Relaxed structures from a DFT study of a vacancy of Si next to interstitial H in Si (Fd-3m)

They can include metastable forms and reference structures, such as a clean host or a free molecule. Learned potentials proposed many of the starting structures, and made any amorphous part.

A periodic cell (HSi255, charge +1), relaxed in r2SCAN:
256
Lattice="-10.8885 10.8885 10.8885 10.8885 -10.8885 10.8885 10.8885 10.8885 -10.8885" pbc="T T T"
Si 9.533 9.523 -9.51
Si 8.163 10.884 -8.162
Si 14.954 6.81 -6.8
Si 6.801 9.524 -6.802
Si 9.532 12.233 -6.8
Si 12.149 9.427 -6.704
Si 13.591 8.121 -5.398
Si 8.151 8.158 -5.436
Si 5.443 10.892 -5.443
Si 10.843 10.87 -5.399
Si 14.973 4.084 -4.081
Si 6.794 6.801 -4.079
Si 6.806 12.251 -4.082
Si 4.084 14.985 -4.07
Si 12.233 6.772 -4.05
Si 9.494 9.511 -4.05
Si 16.338 2.721 -2.719
Si 2.728 5.448 -2.726
Si 8.168 5.446 -2.724
Si 13.611 5.426 -2.704
Si 5.44 8.172 -2.723
Si 10.88 8.158 -2.707
Si 2.721 10.89 -2.722
Si 8.147 10.89 -2.704
Si 5.443 13.616 -2.719
Si 2.716 16.352 -2.703
Si 14.973 1.36 -1.36
Si 6.81 4.088 -1.366
Si 4.08 6.815 -1.365
Si 9.522 6.801 -1.35
Si 12.246 9.524 -1.357
Si 4.082 12.251 -1.36
Si 1.357 14.974 -1.358
Si 12.249 4.071 -1.349
Si 6.793 9.528 -1.349
Si 5.462 0.042 -0.018
Si 10.892 -0.002 0.001
Si 16.333 -0.001 0
Si 2.764 2.741 -0.018
Si 8.187 2.736 -0.013
Si 13.613 2.715 0.008
Si 0.007 5.438 0.007
Si 10.894 5.445 0.004
Si 5.457 5.466 -0.013
Si 2.719 8.17 0.001
Si 8.166 8.172 0.004
Si 5.436 10.891 0.008
Si 2.72 13.611 -0.001
Si 0.001 16.337 0.001
Si 0.058 -0.019 0.052
Si 4.096 -1.252 1.348
Si 1.471 1.374 1.349
Si 6.838 1.378 1.345
Si 4.099 4.117 1.345
Si 9.531 -1.361 1.363
Si 12.251 1.356 1.366
Si 17.693 1.356 1.366
Si -1.33 4.052 1.363
Si 9.537 4.087 1.363
Si 14.973 4.083 1.362
Si 1.361 6.81 1.363
Si 6.808 6.815 1.363
Si 12.253 6.806 1.363
Si 4.078 9.53 1.366
Si 9.528 9.531 1.363
Si 1.357 12.25 1.357
Si 6.804 12.251 1.362
Si 4.078 14.971 1.366
Si 1.356 17.699 1.378
Si 5.393 -2.665 2.741
Si 10.89 -2.724 2.723
Si 8.171 0.003 2.719
Si 13.612 -0.003 2.725
Si 0.058 2.671 2.741
Si 5.462 2.74 2.68
Si 10.892 2.721 2.725
Si 16.333 2.723 2.724
Si -2.703 5.425 2.728
Si 2.725 5.449 2.719
Si 8.17 5.448 2.716
Si 13.612 5.444 2.723
Si -0.002 8.169 2.723
Si 5.443 8.17 2.725
Si 10.888 8.166 2.72
Si 2.718 10.89 2.726
Si 8.165 10.89 2.723
Si -0.002 13.61 2.719
Si 5.444 13.611 2.724
Si 2.717 16.33 2.727
Si -0.045 19.01 2.741
H 2.115 -0.608 3.332
Si 4.094 1.374 3.972
Si 9.527 -4.083 4.084
Si 6.813 -1.36 4.083
Si 12.249 -1.363 4.085
Si 9.531 1.359 4.083
Si 14.972 1.365 4.087
Si -4.082 4.081 4.087
Si 1.361 4.092 4.083
Si 6.812 4.09 4.085
Si 12.251 4.084 4.085
Si -1.362 6.806 4.084
Si 4.081 6.81 4.083
Si 9.528 6.807 4.085
Si -4.083 9.526 4.081
Si 1.359 9.528 4.085
Si 6.806 9.53 4.085
Si 12.247 9.525 4.083
Si -1.361 12.248 4.08
Si 4.087 12.25 4.087
Si 1.357 14.968 4.087
Si -1.395 17.661 4.099
Si 5.443 -5.44 5.443
Si 10.889 -5.447 5.447
Si 8.169 -2.725 5.448
Si 13.612 -2.722 5.445
Si 5.392 -0.019 5.386
Si 10.89 -0.001 5.446
Si -2.718 2.721 5.443
Si 2.703 2.671 5.386
Si 8.16 2.715 5.437
Si -5.445 5.446 5.448
Si -0.004 5.448 5.448
Si 5.437 5.438 5.437
Si 10.886 5.441 5.443
Si -2.726 8.167 5.447
Si 2.721 8.169 5.446
Si 8.163 8.164 5.443
Si 13.609 8.164 5.442
Si -0.001 10.891 5.445
Si 10.886 10.888 5.442
Si -2.722 13.607 5.439
Si 2.725 13.61 5.446
Si 13.61 2.73 5.453
Si 5.452 10.888 5.453
Si -0.009 16.318 5.452
Si 9.529 -6.808 6.81
Si 6.805 -4.084 6.806
Si 12.247 -4.082 6.804
Si 4.066 -1.366 6.8
Si 9.527 -1.362 6.805
Si 14.97 -1.357 6.804
Si 1.356 1.345 6.8
Si 6.773 1.359 6.773
Si 12.249 1.363 6.807
Si -1.362 4.083 6.806
Si 4.08 4.052 6.774
Si 9.523 4.081 6.803
Si -4.086 6.807 6.81
Si 1.36 6.806 6.806
Si 6.802 6.801 6.804
Si 12.248 6.805 6.805
Si -1.36 9.526 6.804
Si 4.085 9.528 6.807
Si 9.527 9.526 6.805
Si -4.08 12.247 6.796
Si 1.364 12.248 6.805
Si 6.818 12.25 6.819
Si -1.366 14.961 6.81
Si 8.146 -0.006 8.147
Si 2.716 5.425 8.147
Si -5.431 13.624 8.145
Si 10.896 -8.173 8.173
Si 8.169 -5.448 8.17
Si 5.443 -2.721 8.162
Si 10.889 -2.724 8.169
Si 2.717 -0.004 8.169
Si 0.001 2.721 8.162
Si 5.433 2.712 8.156
Si 10.885 2.722 8.164
Si -2.726 5.447 8.17
Si 8.162 5.441 8.164
Si -5.452 8.174 8.173
Si -0.003 8.167 8.169
Si 5.444 8.163 8.164
Si 10.884 8.163 8.163
Si -2.719 10.895 8.163
Si 2.724 10.888 8.167
Si 8.186 10.883 8.186
Si 0.005 13.607 8.166
Si 6.813 -6.81 9.532
Si 12.248 -6.798 9.52
Si 4.085 -4.085 9.527
Si 9.529 -4.087 9.53
Si 6.802 -1.364 9.526
Si 12.247 -1.359 9.527
Si -1.363 1.363 9.527
Si 4.078 1.357 9.528
Si 9.513 1.362 9.514
Si -4.088 4.091 9.532
Si 1.357 4.081 9.526
Si 6.8 4.079 9.52
Si -1.366 6.807 9.53
Si 4.084 6.792 9.514
Si 9.526 6.805 9.528
Si -4.077 9.526 9.52
Si 1.363 9.526 9.527
Si 6.807 9.524 9.53
Si -1.352 12.247 9.524
Si -6.79 12.266 9.494
Si 9.559 -9.529 9.559
Si -6.808 6.837 9.559
Si 8.176 -8.177 10.899
Si 5.449 -5.447 10.89
Si 2.725 -2.723 10.89
Si 8.168 -2.725 10.888
Si -0.002 0.003 10.89
Si 5.444 -0.001 10.888
Si 10.879 0 10.881
Si -2.726 2.727 10.89
Si 2.72 2.723 10.888
Si 8.163 2.721 10.883
Si -0.004 5.446 10.888
Si 5.443 5.441 10.883
Si -5.455 5.455 10.899
Si -8.186 8.224 10.94
Si -2.729 8.174 10.896
Si 2.722 8.158 10.881
Si 8.171 8.168 10.89
Si 6.818 -4.097 12.249
Si 4.087 -1.365 12.249
Si 9.526 -1.361 12.248
Si 1.357 1.365 12.249
Si 6.804 1.36 12.248
Si -1.375 4.097 12.249
Si 4.082 4.083 12.248
Si 9.525 4.084 12.248
Si 1.361 6.804 12.248
Si 6.806 6.804 12.248
Si 4.083 9.524 12.245
Si -4.115 6.837 12.252
Si 5.452 -2.731 13.611
Si 2.718 -0.003 13.609
Si 8.165 -0.001 13.609
Si -0.009 2.73 13.611
Si 5.436 2.715 13.608
Si 2.721 5.444 13.609
Si 8.147 5.426 13.61
Si -2.742 5.464 13.616
Si 5.443 8.165 13.608
Si 4.085 -4.085 14.971
Si -1.363 1.363 14.971
Si 4.078 1.356 14.97
Si -4.086 4.085 14.975
Si 1.359 4.084 14.969
Si 6.793 4.071 14.972
Si 4.081 6.806 14.968
Si 5.443 -0.002 16.329
Si -2.72 2.722 16.336
Si 2.719 2.721 16.329
Si 5.44 5.445 16.327
Si 4.081 -1.361 17.689
Si 1.361 1.359 17.689
Si 4.08 4.087 17.684
Si 2.725 0.003 19.05
Si 1.361 -1.36 20.407

A periodic cell (HSi255, net moment 1 μB), relaxed in r2SCAN:
256
Lattice="-10.8885 10.8885 10.8885 10.8885 -10.8885 10.8885 10.8885 10.8885 -10.8885" pbc="T T T"
Si 9.548 9.529 -9.53
Si 10.877 8.156 -8.153
Si 8.182 10.882 -8.166
Si 9.52 6.798 -6.793
Si 6.812 9.53 -6.803
Si 12.169 9.447 -6.671
Si 10.887 5.44 -5.434
Si 13.593 8.126 -5.374
Si 8.161 8.165 -5.434
Si 5.449 10.891 -5.441
Si 10.847 10.871 -5.374
Si 9.526 4.078 -4.08
Si 14.974 4.096 -4.085
Si 6.8 6.804 -4.08
Si 4.084 9.53 -4.083
Si 6.817 12.253 -4.085
Si 4.085 14.98 -4.078
Si 12.236 6.774 -4.033
Si 9.495 9.514 -4.033
Si 10.889 2.718 -2.719
Si 16.34 2.727 -2.723
Si 2.725 5.436 -2.723
Si 8.168 5.447 -2.722
Si 13.614 5.424 -2.693
Si 5.44 8.168 -2.719
Si 10.88 8.159 -2.693
Si 2.721 10.89 -2.722
Si 8.146 10.892 -2.693
Si 5.449 13.619 -2.723
Si 2.719 16.349 -2.717
Si 14.975 1.363 -1.364
Si 1.371 4.063 -1.36
Si 6.807 4.085 -1.37
Si 4.081 6.804 -1.363
Si 4.085 12.254 -1.364
Si 1.361 14.978 -1.361
Si 12.248 4.068 -1.343
Si 9.52 6.799 -1.343
Si 6.789 9.527 -1.343
Si 12.248 9.526 -1.345
Si 5.413 0.041 -0.023
Si 16.339 0.003 -0.002
Si 2.762 2.691 -0.023
Si 8.166 2.725 -0.006
Si 13.613 2.71 0.01
Si 0.016 5.416 0.007
Si 5.446 5.445 -0.006
Si 10.888 5.438 0.01
Si 2.717 8.162 -0.001
Si 8.159 8.166 0.01
Si 0.005 10.888 0.003
Si 5.431 10.892 0.01
Si 2.725 13.618 -0.002
Si 0.004 16.344 -0.002
Si 3.832 -1.061 1.322
Si 1.661 1.111 1.322
Si 6.799 1.369 1.348
Si 4.091 4.078 1.348
Si 9.515 -1.356 1.364
Si 14.974 -1.354 1.361
Si 12.247 1.351 1.365
Si 17.707 1.355 1.364
Si -1.256 3.977 1.377
Si 9.524 4.079 1.365
Si 14.978 4.076 1.364
Si 1.366 6.793 1.364
Si 6.801 6.803 1.365
Si 12.251 6.801 1.365
Si -1.353 9.522 1.363
Si 4.072 9.526 1.365
Si 9.523 9.53 1.365
Si 1.368 12.252 1.361
Si 6.797 12.257 1.364
Si -1.355 14.979 1.362
Si 4.077 14.985 1.364
Si 1.362 17.714 1.359
Si 10.879 -2.716 2.724
Si 16.337 -2.714 2.719
Si 5.262 -2.536 2.699
Si 8.15 0.007 2.72
Si 13.611 -0.001 2.73
Si 0.186 2.54 2.699
Si 5.452 2.731 2.716
Si 10.884 2.713 2.722
Si 16.343 2.717 2.724
Si -2.658 5.38 2.72
Si 2.729 5.429 2.719
Si 8.168 5.447 2.724
Si 13.614 5.437 2.722
Si 0.006 8.158 2.724
Si 5.435 8.163 2.722
Si 10.889 8.167 2.721
Si -2.715 10.886 2.72
Si 2.72 10.889 2.73
Si 8.159 10.893 2.722
Si 0.008 13.616 2.719
Si 5.438 13.621 2.724
Si -2.723 16.332 2.724
Si 2.715 16.349 2.723
H 2.181 -0.54 3.457
Si 9.51 -4.071 4.083
Si 14.972 -4.073 4.076
Si 4.056 -4.04 4.076
Si 12.245 -1.362 4.088
Si 6.766 -1.34 4.073
Si -1.318 1.335 4.076
Si 4.128 1.406 4.109
Si 9.519 1.357 4.085
Si 14.975 1.363 4.088
Si 1.381 4.044 4.073
Si -4.065 4.071 4.084
Si 6.809 4.088 4.087
Si 12.249 4.075 4.078
Si -1.349 6.788 4.083
Si 4.079 6.798 4.085
Si 9.528 6.807 4.081
Si -4.075 9.52 4.078
Si 1.36 9.524 4.088
Si 6.796 9.528 4.078
Si -1.351 12.25 4.076
Si 4.085 12.254 4.088
Si 1.363 14.979 4.085
Si 5.433 -5.416 5.432
Si 10.879 -5.438 5.44
Si 8.141 -2.71 5.433
Si 13.61 -2.722 5.447
Si 10.883 -0.001 5.448
Si -2.694 2.711 5.431
Si 8.159 2.717 5.448
Si 13.611 2.725 5.449
Si -5.434 5.439 5.441
Si 0.011 5.419 5.432
Si 5.438 5.437 5.448
Si 10.885 5.434 5.434
Si -2.717 8.157 5.44
Si 2.721 8.161 5.448
Si 8.155 8.164 5.434
Si -0.001 10.888 5.447
Si 5.447 10.89 5.449
Si -2.713 13.611 5.432
Si 2.724 13.616 5.447
Si 5.431 0.008 5.456
Si 2.729 2.71 5.456
Si 9.528 -6.805 6.805
Si 6.801 -4.078 6.807
Si 12.247 -4.087 6.806
Si 4.076 -1.361 6.822
Si 9.515 -1.363 6.803
Si 1.36 1.355 6.822
Si 6.802 1.361 6.821
Si 12.248 1.362 6.806
Si -1.357 4.08 6.807
Si 4.083 4.08 6.821
Si 9.524 4.08 6.804
Si -4.084 6.806 6.805
Si 1.359 6.793 6.803
Si 6.801 6.803 6.804
Si 12.249 6.795 6.785
Si -1.365 9.525 6.806
Si 4.083 9.526 6.806
Si 9.517 9.527 6.785
Si -4.071 12.249 6.782
Si 1.363 12.251 6.806
Si 6.813 12.252 6.81
Si 10.872 8.15 8.125
Si -5.423 13.633 8.117
Si 8.168 -5.445 8.166
Si 5.446 -2.721 8.176
Si 10.883 -2.729 8.166
Si 2.72 -0.001 8.185
Si 8.169 -0.001 8.177
Si 0.001 2.725 8.176
Si 5.443 2.722 8.18
Si 10.889 2.725 8.168
Si -2.724 5.446 8.166
Si 2.72 5.448 8.177
Si 8.163 5.442 8.165
Si -5.45 8.173 8.162
Si -0.007 8.161 8.166
Si 5.446 8.168 8.168
Si -2.731 10.892 8.165
Si 2.723 10.888 8.167
Si 8.182 10.886 8.172
Si 9.559 -9.539 9.539
Si 6.823 -6.814 9.535
Si 4.091 -4.089 9.538
Si 9.536 -4.101 9.535
Si 6.812 -1.368 9.538
Si 12.246 -1.363 9.524
Si -1.367 1.37 9.538
Si 4.082 1.361 9.541
Si 9.532 1.363 9.533
Si -4.093 4.102 9.535
Si 1.354 4.091 9.538
Si 6.806 4.085 9.534
Si -6.817 6.837 9.539
Si -1.379 6.814 9.535
Si 4.084 6.811 9.533
Si 9.527 6.805 9.519
Si -4.104 9.538 9.528
Si 1.358 9.525 9.524
Si 6.811 9.528 9.527
Si 12.227 9.506 9.468
Si -1.363 12.248 9.526
Si -6.776 12.279 9.457
Si 8.195 -8.183 10.895
Si 5.459 -5.455 10.894
Si 2.727 -2.727 10.897
Si 8.178 -2.735 10.894
Si -0.005 0.005 10.897
Si 5.45 -0.003 10.895
Si -2.734 2.737 10.894
Si 2.719 2.728 10.895
Si 8.172 2.726 10.892
Si -5.462 5.474 10.895
Si -0.014 5.457 10.894
Si 5.447 5.45 10.892
Si -8.193 8.225 10.888
Si -2.751 8.183 10.896
Si 2.721 8.172 10.892
Si 8.177 8.171 10.887
Si -10.83 10.863 10.888
Si -0.005 10.884 10.888
Si 6.847 -4.124 12.255
Si 4.096 -1.372 12.254
Si 1.35 1.374 12.254
Si 6.811 1.362 12.252
Si -1.403 4.126 12.255
Si 4.083 4.089 12.252
Si 1.355 6.814 12.251
Si 6.813 6.812 12.25
Si -4.19 6.91 12.265
Si 5.469 -2.747 13.607
Si 2.722 0.001 13.607
Si -0.025 2.748 13.607
Si 5.445 2.723 13.608
Si -2.787 5.509 13.608
Si 2.719 5.452 13.608
Si 4.092 -4.091 14.967
Si 1.362 -1.36 14.966
Si -1.37 1.37 14.967
Si 4.083 1.362 14.965
Si -4.096 4.101 14.972
Si 1.353 4.092 14.966
Si 6.805 4.083 14.969
Si 2.725 -2.727 16.321
Si -0.005 0.003 16.321
Si 5.448 -0.004 16.32
Si -2.728 2.732 16.33
Si 2.718 2.726 16.32
Si 5.444 5.454 16.32
Si 4.083 -1.361 17.678
Si 1.36 1.361 17.678
Si 4.082 4.095 17.67
Si 2.723 0.002 19.034
Si 0.006 2.717 19.051

A periodic cell (HSi255, charge -1, net moment 2 μB), relaxed in r2SCAN:
256
Lattice="-10.8885 10.8885 10.8885 10.8885 -10.8885 10.8885 10.8885 10.8885 -10.8885" pbc="T T T"
Si 9.528 9.531 -9.527
Si 10.89 8.168 -8.166
Si 8.166 10.891 -8.165
Si 9.528 6.807 -6.806
Si 6.806 9.527 -6.804
Si 10.887 5.445 -5.442
Si 8.166 8.166 -5.442
Si 5.448 10.89 -5.44
Si 14.97 4.093 -4.076
Si 6.801 6.799 -4.087
Si 12.248 6.807 -4.079
Si 4.084 9.526 -4.084
Si 9.529 9.527 -4.079
Si 6.814 12.248 -4.076
Si 4.087 14.976 -4.086
Si 10.886 2.725 -2.723
Si 16.334 2.727 -2.722
Si 8.167 5.445 -2.723
Si 13.614 5.46 -2.708
Si 5.447 8.165 -2.723
Si 10.896 8.174 -2.714
Si 2.724 10.888 -2.722
Si 8.182 10.892 -2.708
Si 5.449 13.613 -2.722
Si 2.723 16.318 -2.708
Si 14.971 1.365 -1.362
Si 6.801 4.079 -1.37
Si 12.248 4.088 -1.361
Si 4.081 6.798 -1.37
Si 9.53 6.808 -1.362
Si 1.36 9.527 -1.362
Si 6.81 9.527 -1.361
Si 4.086 12.25 -1.362
Si 1.361 14.962 -1.351
Si 0 0.003 -0.002
Si 16.326 0.002 0.006
Si 2.722 2.723 -0.005
Si 8.166 2.724 -0.005
Si 13.611 2.727 0
Si 5.446 5.445 -0.005
Si 10.897 5.456 0.003
Si 2.723 8.163 -0.005
Si 8.178 8.175 0.003
Si -0.002 10.886 0.001
Si 5.449 10.889 0
Si 2.724 13.604 0.006
Si 0.001 16.331 0.004
Si 4.086 -1.361 1.36
Si 14.968 -1.362 1.365
Si 1.36 1.365 1.36
Si 6.805 1.361 1.358
Si 12.249 1.363 1.358
Si 17.694 1.365 1.361
Si 4.083 4.084 1.358
Si 9.529 4.087 1.357
Si 14.97 4.091 1.363
Si 1.359 6.806 1.359
Si 6.809 6.808 1.357
Si 12.258 6.825 1.363
Si 4.084 9.527 1.358
Si 9.547 9.537 1.363
Si 1.36 12.246 1.365
Si 6.812 12.248 1.363
Si -1.36 14.973 1.363
Si 4.086 14.972 1.361
Si 1.364 17.695 1.361
Si 16.331 -2.723 2.725
Si 2.72 -0.001 2.721
Si 8.166 -0.001 2.72
Si 13.609 0.001 2.724
Si -0.004 2.727 2.721
Si 5.438 2.716 2.72
Si 10.889 2.724 2.72
Si 16.333 2.727 2.722
Si 2.721 5.444 2.72
Si 8.152 5.43 2.721
Si 13.608 5.453 2.724
Si 10.854 8.133 2.731
Si -0.003 8.167 2.721
Si 5.446 8.167 2.72
Si 2.723 10.887 2.724
Si 8.175 10.887 2.724
Si -0.002 13.609 2.725
Si 5.449 13.611 2.722
Si -2.723 16.333 2.724
Si 2.724 16.333 2.723
Si 4.084 -4.082 4.085
Si 1.361 -1.361 4.085
Si 6.806 -1.362 4.084
Si 12.249 -1.363 4.083
Si -1.361 1.363 4.085
Si 4.079 1.358 4.084
Si 9.528 1.361 4.08
Si 14.975 1.363 4.084
Si -4.083 4.088 4.084
Si 1.36 4.084 4.084
Si 6.795 4.074 4.083
Si 12.25 4.085 4.082
Si -1.366 6.807 4.084
Si 4.083 6.807 4.08
Si 9.503 6.781 4.09
Si 1.359 9.528 4.083
Si 6.807 9.529 4.082
Si -1.367 12.248 4.081
Si 4.084 12.253 4.084
Si 1.36 14.973 4.084
Si 12.158 9.437 4.174
Si 5.447 -5.443 5.446
Si 2.723 -2.721 5.447
Si 8.166 -2.724 5.445
Si 13.611 -2.725 5.444
Si 0 0.001 5.447
Si 5.442 -0.003 5.446
Si 10.89 0 5.443
Si -2.721 2.725 5.446
Si 2.719 2.721 5.446
Si 8.164 2.718 5.443
Si 13.613 2.724 5.444
Si -0.003 5.445 5.445
Si 5.439 5.443 5.443
Si 10.883 5.436 5.449
Si -2.73 8.174 5.437
Si 2.721 8.168 5.443
Si 8.157 8.162 5.449
Si -0.003 10.89 5.444
Si 5.446 10.891 5.444
Si -2.734 13.607 5.44
Si 2.723 13.615 5.448
Si 13.601 8.133 5.478
Si 10.854 10.879 5.478
Si 9.53 -6.804 6.802
Si 6.801 -4.079 6.812
Si 12.248 -4.087 6.803
Si 4.081 -1.359 6.811
Si 9.528 -1.36 6.804
Si 1.363 1.359 6.811
Si 6.806 1.36 6.804
Si 12.252 1.361 6.804
Si -1.357 4.08 6.812
Si 4.081 4.084 6.804
Si 9.524 4.077 6.808
Si -4.083 6.808 6.802
Si 1.361 6.806 6.804
Si 6.798 6.803 6.808
Si 12.243 6.781 6.829
Si -1.366 9.527 6.803
Si 4.083 9.53 6.804
Si 9.503 9.521 6.829
Si -4.113 12.236 6.775
Si 1.359 12.251 6.805
Si 6.809 12.254 6.803
Si -1.368 14.968 6.801
Si 13.614 -5.458 8.151
Si 8.167 -5.443 8.166
Si 5.44 -2.718 8.178
Si 10.887 -2.724 8.166
Si 2.725 0.003 8.178
Si 8.166 -0.002 8.166
Si 0.004 2.718 8.178
Si 5.445 2.724 8.162
Si 10.89 2.718 8.168
Si -2.722 5.445 8.166
Si 2.719 5.444 8.167
Si 8.165 5.444 8.167
Si -5.448 8.175 8.155
Si -0.003 8.166 8.166
Si 5.439 8.168 8.168
Si 10.883 8.162 8.175
Si -2.736 10.892 8.151
Si 2.721 10.891 8.166
Si 8.152 10.89 8.181
Si -5.449 13.606 8.151
Si 9.529 -9.523 9.523
Si 6.801 -6.796 9.532
Si 12.248 -6.805 9.522
Si 9.521 -4.079 9.531
Si 1.365 -1.357 9.545
Si 6.799 -1.35 9.534
Si 4.092 1.371 9.529
Si 9.528 1.36 9.526
Si -4.074 4.079 9.532
Si 1.372 4.077 9.534
Si 6.806 4.084 9.527
Si -6.801 6.808 9.523
Si -1.357 6.799 9.531
Si 4.081 6.806 9.527
Si 9.524 6.803 9.534
Si -9.527 9.529 9.526
Si -4.083 9.526 9.522
Si 1.36 9.527 9.527
Si 6.795 9.528 9.537
Si -6.807 12.248 9.52
Si -1.369 12.248 9.518
Si 4.069 -4.053 9.557
Si -1.331 1.347 9.557
Si 8.166 -8.161 10.886
Si 5.439 -5.429 10.893
Si 10.886 -5.443 10.886
Si 2.746 -2.653 10.945
Si 8.155 -2.718 10.892
Si 0.069 0.025 10.945
Si 5.432 0.001 10.9
Si -2.707 2.718 10.893
Si 2.722 2.71 10.9
Si 8.17 2.724 10.887
Si -5.44 5.445 10.886
Si 0.004 5.433 10.892
Si 5.445 5.449 10.887
Si -8.164 8.167 10.887
Si -2.721 8.165 10.886
Si 2.719 8.165 10.89
Si 8.164 8.168 10.893
Si -5.444 10.889 10.884
Si -0.004 10.89 10.884
Si 6.804 1.371 12.24
Si 4.092 4.082 12.24
Si -1.361 9.526 12.248
Si 9.52 -6.796 12.251
Si 6.775 -4.053 12.264
Si 9.521 -1.359 12.252
Si 4.006 -1.192 12.326
Si 1.53 1.285 12.326
Si -1.331 4.053 12.264
Si -4.074 6.798 12.251
Si 1.363 6.799 12.252
Si 6.806 6.807 12.251
Si 8.152 -5.428 13.607
Si 5.388 -2.653 13.586
Si 8.155 0.003 13.608
Si 0.069 2.666 13.586
Si 5.432 2.71 13.61
Si -2.707 5.431 13.607
Si 2.725 5.433 13.608
Si -5.44 8.163 13.609
Si 0 8.164 13.61
H 2.125 -0.596 14.207
Si 4.006 1.285 14.802
Si 4.081 -4.063 14.962
Si 6.787 -1.357 14.968
Si -1.342 1.36 14.962
Si -4.079 4.084 14.973
Si 1.365 4.066 14.968
Si 6.799 4.077 14.961
Si -1.36 6.801 14.973
Si 4.081 6.799 14.97
Si 5.441 -5.432 16.324
Si 5.388 0.025 16.264
Si -2.711 2.719 16.324
Si 2.746 2.666 16.264
Si 0.007 5.437 16.325
Si 5.44 5.433 16.328
Si 4.081 -1.352 17.674
Si 1.37 1.36 17.674
Si 4.069 4.053 17.663
Si 2.72 -0.002 19.046
Si 0.009 2.719 19.043
